Relaxed structures: amorphous In74Hf21Sn5 oxide

A learned potential made each cell by melting and quenching, and DFT then relaxed it at 0 K.

A cell of the glass, with its volume free (Hf8In28O62Sn2), relaxed in r2SCAN+rVV10:
100
Lattice="11.0278 0 0 0 11.0278 0 0 0 11.0278" pbc="T T T"
O 7.058 6.884 0.089
O 7.392 10.156 0.089
In 6.021 5.05 0.205
O 9.879 8.529 0.154
O 5.699 1.65 0.443
O 3.963 4.501 0.465
O 4.561 7.66 0.484
In 0.033 3.742 0.704
O 7.734 4.116 1
In 3.716 2.342 1.127
O 1.437 9.291 1.116
Hf 9.13 10.141 1.096
O 1.526 2.354 1.248
O 10.068 5.547 1.401
O 3.376 0.259 1.573
In 1.147 0.351 1.57
In 3.439 9.016 1.558
In 6.235 0.062 1.728
O 8.203 0.988 1.748
In 0.786 6.847 1.795
In 6.326 7.684 1.947
O 1.489 4.861 2.232
O 5.585 5.7 2.347
In 3.56 5.327 2.414
O 8.021 9.091 2.446
O 5.282 9.417 2.476
O 10.269 3.012 2.678
O 2.732 7.256 2.651
O 10.427 10.695 2.722
In 8.753 4.608 2.94
O 3.68 3.22 3.142
In 1.402 3.106 3.419
O 5.641 1.027 3.452
In 9.319 1.341 3.476
O 7.874 6.576 3.489
O 10.801 7.424 3.523
In 3.637 0.395 3.74
O 1.533 1 3.651
O 2.646 9.589 3.743
O 7.161 3.838 4.129
In 8.934 8.293 4.09
In 0.707 10.189 4.545
In 6.266 5.714 4.584
O 4.939 7.262 4.556
In 5.472 2.686 4.668
Hf 3.102 7.852 4.717
O 10.205 4.671 4.804
O 2.144 6.003 4.962
O 9.719 9.929 5.176
Hf 0.122 6.423 5.271
O 9.373 1.87 5.46
O 4.139 1.166 5.613
O 1.556 3.18 5.567
O 4.799 4.501 5.69
O 1.143 8.264 5.754
O 9.446 7.338 6.028
O 1.385 10.956 6.342
Hf 10.634 3.339 6.433
In 2.802 4.716 6.392
O 3.704 8.929 6.353
O 7.105 10.68 6.637
O 6.472 2.59 6.77
O 6.926 5.638 6.809
In 5.111 10.333 6.803
In 2.572 1.527 7.02
Hf 8.052 1.377 7.061
O 0.119 5.266 7.09
In 9.941 9.254 7.129
In 2.056 9.387 7.559
Hf 5.77 4.267 7.675
In 8.465 6.543 7.695
O 3.781 3.454 7.81
O 0.846 2.35 7.88
O 9.376 2.718 7.888
O 9.411 0.055 8.113
O 3.963 0.392 8.175
O 2.488 5.83 8.244
O 0.266 8.109 8.374
O 8.535 8.424 8.455
O 5.604 9.032 8.485
Sn 0.575 6.084 8.946
O 0.99 10.715 8.968
O 7.176 1.058 9.076
Hf 10.69 1.253 9.122
In 7.338 9.945 9.062
O 4.909 5.619 9.183
O 9.588 5.759 9.244
In 5.124 1.58 9.396
O 6.347 3.532 9.51
In 4.429 7.685 9.472
O 2.651 8.731 9.462
Sn 3.123 4.33 9.619
O 1.133 4.406 10.022
O 3.314 2.37 10.089
Hf 0.707 9.126 10.256
O 9.855 2.462 10.557
O 0.915 7.026 10.727
In 7.778 2.357 10.919
In 9.044 6.646 11.024
O 10.674 10.998 10.984

A cell of the glass, with its volume free (Hf8In28O62Sn2), relaxed in r2SCAN+rVV10:
100
Lattice="10.9746 0 0 0 10.9746 0 0 0 10.9746" pbc="T T T"
O 10.398 9.904 0.033
In 0.13 0.886 0.221
O 9.283 3.688 0.283
O 3.373 5.963 0.279
O 1.458 7.834 0.261
O 2.047 0.175 0.395
O 4.157 2.768 0.389
O 1.303 3.478 0.403
O 7.445 5.679 0.53
In 6.747 0.61 0.904
In 7.105 7.674 1.265
Hf 10.733 8.123 1.35
O 10.656 6.088 1.371
In 3.005 4.247 1.511
Hf 3.088 7.542 1.645
In 3.241 1.176 1.722
O 7.533 9.771 1.693
In 7.654 4.003 1.75
O 5.004 0.167 1.852
O 10.44 1.783 1.942
In 10.76 3.96 1.851
O 6.947 2.167 2.247
O 3.101 9.389 2.402
O 5.232 7.742 2.505
O 8.83 7.631 2.611
O 5.997 4.733 2.879
O 1.304 7.694 2.851
O 10.636 9.714 2.855
O 3.317 6.015 2.976
O 3.576 2.813 3.076
O 1.343 4.337 3.129
O 1.76 0.605 3.246
O 9.105 4.488 3.276
In 4.972 9.804 3.393
Sn 8.538 9.47 3.451
Hf 10.753 0.862 3.679
In 5.598 2.851 3.773
Hf 1.687 9.546 3.886
Hf 5.158 6.164 4.021
O 8.84 0.367 4.057
In 1.466 6.136 4.408
In 8.757 6.372 4.38
O 6.731 9.708 4.456
In 2.093 3.007 4.627
O 5.249 1.037 4.804
O 6.806 6.984 4.78
O 10.954 2.422 4.861
O 3.46 9.872 4.944
O 7.481 2.784 5.054
O 8.978 8.482 5.226
In 7.266 0.749 5.336
In 9.467 3.675 5.325
O 0.459 10.634 5.34
O 5.083 4.391 5.433
O 10.553 5.844 5.366
O 1.37 8.125 5.466
O 4.114 6.945 5.555
O 2.167 4.735 5.767
O 2.371 1.757 6.204
O 8.271 5.131 6.244
In 6.907 8.532 6.289
In 3.99 0.49 6.411
In 10.616 8.975 6.404
In 3.218 8.518 6.615
In 6.667 3.846 6.75
In 3.733 5.278 6.964
O 7.582 10.564 6.982
O 5.078 9.559 7.244
In 0.921 0.83 7.408
In 10.008 5.726 7.511
O 10.486 3.662 7.624
O 2.455 10.278 7.633
O 7.727 2.275 7.71
O 5.125 1.696 7.794
O 2.81 6.969 7.891
O 9.731 7.788 7.941
O 6.405 7.427 8.011
O 10.474 10.326 8.029
O 5.433 4.517 8.372
Hf 6.747 0.64 8.538
O 2.813 4.562 8.877
O 2.36 1.7 8.962
O 8.446 5.062 8.956
In 8.956 2.923 9.24
In 1.041 3.498 9.239
Hf 5.472 8.852 9.232
In 4.123 2.899 9.293
O 10.697 1.748 9.379
O 0.366 5.759 9.366
Sn 9.386 9.225 9.387
O 7.451 9.766 9.45
In 6.583 5.885 9.483
In 2.999 10.645 9.645
Hf 2.232 6.615 9.73
O 5.171 10.849 9.806
O 3.534 8.557 9.873
O 7.554 1.491 10.203
In 9.54 5.737 10.643
O 5.863 7.507 10.624
O 9.142 7.79 10.83

A cell of the glass, with its volume free (Hf8In28O62Sn2), relaxed in r2SCAN+rVV10:
100
Lattice="10.9114 0 0 0 10.9114 0 0 0 10.9114" pbc="T T T"
In 5.776 1.473 0.032
O 0.211 1.746 0.245
O 8.684 2.992 0.442
Hf 4.555 4.241 0.391
O 8.882 6.031 0.485
O 6.537 7.979 0.525
Sn 7.545 9.797 0.795
O 9.472 10.525 0.823
O 1.999 6.495 0.912
O 1.628 9.873 0.889
Hf 10.876 5.934 1.145
In 1.604 2.873 1.338
Hf 7.737 4.531 1.297
O 6.093 3.156 1.445
O 4.685 6.085 1.394
In 3.65 10.528 1.644
O 5.864 0.106 1.697
In 9.563 1.538 1.708
In 10.647 9.095 1.694
O 3.466 3.695 2.021
O 1.117 4.726 2.441
O 9.427 4.816 2.624
In 5.977 7.632 2.567
O 7.85 8.844 2.611
O 2.643 1.199 2.674
In 2.957 5.841 2.678
O 4.191 8.755 2.668
O 10.727 7.298 2.792
O 0.18 2.187 3.009
O 7.009 5.716 2.951
O 8.303 0.823 3.112
In 6.366 1.417 3.429
O 10.546 9.936 3.633
In 8.846 6.564 3.777
In 1.139 0.443 3.947
In 3.362 2.874 3.969
In 10.883 4.081 4.051
O 4.258 4.851 4.215
O 2.283 6.799 4.423
O 2.02 9.459 4.436
Hf 8.488 10.096 4.59
O 4.686 1.567 4.693
O 7.031 3.159 4.734
O 5.647 7.257 4.701
O 6.535 10.567 4.654
Hf 6.191 4.973 4.834
Hf 0.472 8.071 4.753
In 3.78 8.396 4.799
O 9.197 8.221 4.874
O 1.876 3.865 5.076
O 10.594 6.037 5.306
O 9.367 0.568 5.73
O 7.807 5.974 5.721
O 9.929 3.482 5.811
O 1.349 1.137 5.863
In 3.14 5.469 6.122
In 5.389 0.363 6.287
In 8.264 2.313 6.449
In 6.702 7.808 6.538
O 0.305 8.911 6.55
O 5.223 5.042 6.612
O 4.982 9.207 6.558
In 1.028 2.948 6.838
O 3.113 7.536 6.767
O 7.888 9.452 6.774
Hf 9.452 5.266 6.897
In 0.033 0.095 7.064
O 6.797 1.24 7.464
O 2.758 3.908 7.649
O 3.838 0.303 7.751
O 7.977 4.151 7.787
Sn 3.461 9.187 7.936
O 0.007 4.346 8.094
O 9.427 1.658 8.21
O 9.323 6.736 8.312
In 6.011 4.609 8.458
O 6.449 6.895 8.51
In 10.858 8.16 8.482
In 8.125 10.72 8.462
O 1.241 1.58 8.597
O 10.191 10.151 8.823
O 1.546 6.897 8.92
O 1.729 9.554 8.886
In 3.315 1.947 8.982
In 1.869 4.943 9.319
O 5.203 2.972 9.585
In 10.051 3.007 9.638
O 4.113 5.421 9.602
Hf 8.03 7.005 9.849
O 4.005 8.724 9.839
O 8.209 8.908 9.875
In 0.76 0.089 10.103
O 7.253 0.31 10.295
In 5.064 7.072 10.31
O 2.751 3.407 10.521
O 6.621 5.211 10.577
In 2.063 8.116 10.594
O 0.252 4.45 10.739
O 3.772 0.809 10.804
O 10.773 7.804 10.902

A cell of the glass, with its volume free (Hf8In28O62Sn2), relaxed in r2SCAN+rVV10:
100
Lattice="10.893 0 0 0 10.893 0 0 0 10.893" pbc="T T T"
Hf 7.254 0.171 0.022
In 3.795 1.676 0.009
O 8.716 7.646 0.099
In 0.397 0.301 0.273
In 9.248 3.048 0.258
O 2.896 6.173 0.617
O 4.959 3.353 0.673
O 5.366 0.604 0.808
O 9.22 10.598 0.781
O 5.408 6.066 0.942
O 8.04 4.683 1.042
In 1.114 7.478 1.17
O 4.364 8.856 1.242
O 2.174 1.278 1.3
O 7.691 1.824 1.429
In 1.28 3.409 1.386
O 6.98 9.669 1.509
O 10.54 1.92 1.628
O 0.982 9.609 1.56
In 8.881 8.659 1.878
In 6.494 3.394 2.097
Sn 4.09 7.053 2.093
Hf 5.344 10.382 2.495
In 9.065 0.883 2.656
O 10.499 7.371 2.665
O 10.888 4.462 2.76
In 9.171 5.544 2.938
O 2.29 7.452 2.91
In 2.017 10.84 2.923
O 2.397 3.731 3.088
O 7.702 7.07 3.053
O 5.44 1.465 3.407
O 5.088 4.371 3.36
O 8.982 9.872 3.545
O 3.712 9.92 3.586
O 7.739 4.071 3.814
O 4.816 7.034 3.972
Hf 4.02 2.842 4.124
O 6.209 9.837 4.283
O 2.54 1.436 4.414
In 6.383 5.605 4.437
Hf 0.909 8.03 4.368
Hf 0.937 4.276 4.534
O 8.598 1.391 4.615
O 0.88 10.185 4.602
In 7.692 8.426 4.771
O 9.875 5.014 5.116
O 1.243 6.18 5.102
O 9.989 8.072 5.282
In 6.647 0.897 5.367
In 3.409 6.286 5.414
In 9.82 10.331 5.41
O 0.142 2.645 5.5
O 2.899 4.167 5.462
In 4.321 9.361 5.548
In 8.781 3.304 5.642
O 2.613 8.167 5.714
O 7.607 6.623 5.797
O 5.022 2.477 5.903
Hf 1.491 1.243 6.084
O 8.041 9.907 6.322
O 5.11 5.427 6.4
In 9.848 6.397 6.681
O 5.636 8.049 6.726
O 5.471 10.744 6.719
O 2.791 10.644 6.796
O 10.87 0.212 7.034
O 7.974 1.817 7.08
O 7.733 4.539 7.208
In 3.94 3.782 7.261
O 2.279 2.346 7.597
Hf 6.539 6.371 7.615
O 0.217 7.946 7.748
O 0.437 5.069 7.777
In 6.773 9.393 7.908
In 4.209 0.769 8.028
O 8.51 7.11 8.228
In 1.608 9.605 8.151
In 9.354 0.773 8.404
In 6.906 3.117 8.454
O 3.297 5.227 8.667
In 1.631 6.538 8.712
O 4.891 2.584 8.808
O 2.926 8.183 8.917
In 0.99 3.46 9.021
O 8.377 9.951 9.21
O 6.112 5.029 9.338
O 6.078 7.672 9.329
Sn 9.767 8.288 9.375
O 5.827 10.525 9.412
O 0.11 9.918 9.543
O 10.723 1.784 9.61
O 3.116 0.014 9.667
O 7.968 1.906 9.803
In 4.431 9.019 10.059
O 0.343 7.13 10.25
O 2.602 3.428 10.498
Hf 4.208 4.876 10.504
O 0.011 4.222 10.765
In 7.166 6.332 10.784

A cell of the glass, with its volume free (Hf8In28O62Sn2), relaxed in r2SCAN+rVV10:
100
Lattice="11.0286 0 0 0 11.0286 0 0 0 11.0286" pbc="T T T"
O 5.805 3.176 0.042
In 9.715 3.76 0.013
In 9.087 0.038 0.083
O 5.176 9.431 0.079
In 3.906 2.036 0.186
O 0.428 0.24 0.419
O 0.58 3.034 0.433
O 5.528 6.063 0.527
In 6.463 7.928 0.458
O 3.557 4.09 0.644
O 7.994 4.69 0.692
O 2.462 9.037 0.654
Sn 0.496 9.181 0.752
O 9.211 2.008 1.185
O 2.375 6.334 1.325
O 5.192 0.964 1.37
In 7.001 2.155 1.449
O 9.697 9.695 1.439
In 1.835 4.243 1.767
In 0.175 1.554 2.115
O 2.259 1.998 2.111
In 4.922 4.845 2.127
O 9.497 6.871 2.312
In 2.969 7.999 2.531
O 6.708 8.644 2.475
O 0.833 8.56 2.624
In 8.34 5.209 2.722
O 7.446 0.654 2.879
In 8.719 8.761 2.929
O 6.483 3.862 3.002
In 5.527 10.706 2.99
O 0.564 4.686 3.334
O 4.632 6.588 3.338
O 3.424 4.244 3.521
In 0.248 6.775 3.489
O 4.127 9.263 3.66
O 10.338 0.844 3.821
In 3.074 2.242 4.02
O 8.787 3.725 4.098
O 4.646 1.108 4.302
In 8.483 1.637 4.418
O 7.415 6.284 4.382
O 2.123 7.186 4.535
In 5.805 8.005 4.529
O 1.275 2.431 4.923
O 9.019 8.67 4.914
Hf 3.59 5.739 4.979
O 6.368 10.085 5.038
Hf 6.91 4.228 5.179
O 10.381 6.037 5.224
Hf 0.412 4.217 5.483
O 6.889 2.303 5.741
In 0.118 0.942 5.812
O 5.226 5.014 5.916
Hf 8.751 6.953 6.021
In 2.569 8.783 6.045
O 2.418 4.588 6.106
O 4.233 7.448 6.103
In 5.425 0.739 6.171
O 0.946 10.104 6.163
O 9.083 0.632 6.342
O 10.005 3.123 6.387
In 7.922 9.871 6.403
O 8.012 5.063 6.623
O 6.903 7.805 6.635
O 3.804 10.382 6.899
O 4.011 2.202 7.08
O 0.42 4.836 7.474
O 9.251 8.891 7.627
O 1.063 1.494 7.674
O 1.415 7.89 7.701
O 6.781 0.108 7.804
O 9.666 6.508 7.812
In 5.447 6.824 7.785
Hf 9.473 4.395 7.915
Sn 2.947 0.782 8.01
In 3.228 3.944 7.986
In 0.151 9.609 8.073
In 8.447 1.471 8.276
Hf 0.626 6.364 8.74
O 7.771 3.596 8.863
O 4.943 4.974 8.857
O 10.048 0.151 9.175
O 10.103 2.719 9.172
O 4.102 7.61 9.231
O 1.762 10.551 9.196
O 2.202 5.295 9.269
In 8.862 7.753 9.371
O 2.554 2.336 9.549
O 7.061 6.702 9.53
O 4.264 0.409 9.585
Hf 0.622 1.534 9.729
In 6.211 10.696 9.823
O 10.143 5.4 9.854
In 3.429 9.424 9.939
Hf 6.619 4.675 10.083
O 10.925 8.201 10.054
O 7.547 1.135 10.312
O 7.844 9.257 10.457
In 3.584 6.041 10.589

A cell of the glass, with its volume free (Hf8In28O62Sn2), relaxed in r2SCAN+rVV10:
100
Lattice="10.9903 0 0 0 10.9903 0 0 0 10.9903" pbc="T T T"
Hf 2.127 4.175 0.18
O 6.34 4.476 0.246
Hf 5.353 8.488 0.421
O 0.088 10.867 0.361
O 7.088 7.406 0.494
O 1 5.831 0.63
O 2.381 8.932 0.683
O 8.186 1.944 0.765
O 2.325 2.036 0.795
O 5.076 1.359 1.487
In 6.929 0.402 1.593
In 9.914 1.292 1.65
Hf 10.255 5.11 1.668
In 6.6 5.727 1.837
In 8.746 8.527 1.791
O 10.916 3.2 1.916
Sn 1.194 9.916 1.873
O 4.841 7.056 2.037
O 2.751 4.337 2.121
O 5.446 9.672 2.099
O 8.723 10.566 2.191
O 10.075 7.024 2.411
O 8.414 4.742 2.486
O 0.56 0.707 2.835
In 1.793 2.576 2.855
In 4.292 0.19 3.103
O 7.516 7.243 3.126
In 3.513 5.854 3.3
O 10.909 9.255 3.264
O 2.466 10.158 3.456
O 5.538 4.863 3.555
O 0.131 5.268 3.709
O 2.207 7.435 3.721
In 5.863 8.326 3.728
O 6.393 1.003 3.775
O 3.645 2.046 3.9
In 5.631 2.874 3.951
Hf 0.237 7.339 4.091
In 8.518 5.762 4.314
O 4.666 9.864 4.739
O 1.061 2.243 4.835
Hf 0.459 10.845 4.798
O 4.484 7.253 4.947
O 7.396 9.296 4.863
Hf 2.994 8.781 5.131
O 3.238 4.653 5.289
In 0.185 4.088 5.402
O 9.655 7.252 5.416
O 9.121 4.118 5.517
O 0.871 8.85 5.588
In 6.364 10.885 5.668
O 9.905 0.368 5.792
In 5.22 5.442 5.766
In 2.879 1.993 5.939
O 6.187 3.531 5.954
O 7.186 6.206 6.007
O 2.087 0.014 6.057
O 1.134 6.14 6.272
O 4.721 1.026 6.423
In 7.938 8.17 6.491
O 3.285 8.682 7.14
In 8.047 4.587 7.207
O 7.195 1.064 7.252
O 0.945 3.615 7.284
Sn 2.536 4.956 7.279
In 10.95 7.513 7.266
O 3.664 3.189 7.513
O 6.421 9.375 7.466
In 9.35 1.138 7.599
Hf 5.571 2.406 7.589
O 4.323 5.909 7.672
In 2.182 10.212 8.036
O 9.54 5.907 8.122
O 9.271 8.516 8.052
In 4.916 7.968 8.209
O 0.25 0.259 8.478
O 9.139 3.049 8.498
O 6.616 3.948 8.598
O 6.643 6.789 8.792
In 10.759 4.437 8.913
O 1.01 8.543 8.904
Hf 6.646 10.638 9.115
O 1.775 5.484 9.166
O 8.619 0.054 9.252
O 2.937 0.659 9.334
O 5.801 1.458 9.453
In 5.251 5.303 9.649
In 10.185 9.724 9.624
O 4.901 9.504 9.66
In 8.471 6.924 9.802
In 1.133 1.254 10.109
O 3.826 3.828 10.22
O 0.591 3.191 10.272
In 7.89 3.393 10.345
O 4.122 7.067 10.27
In 1.957 7.326 10.393
In 4.169 1.762 10.705
O 9.294 5.033 10.752
O 9.717 8.194 10.91
O 6.912 9.956 10.989
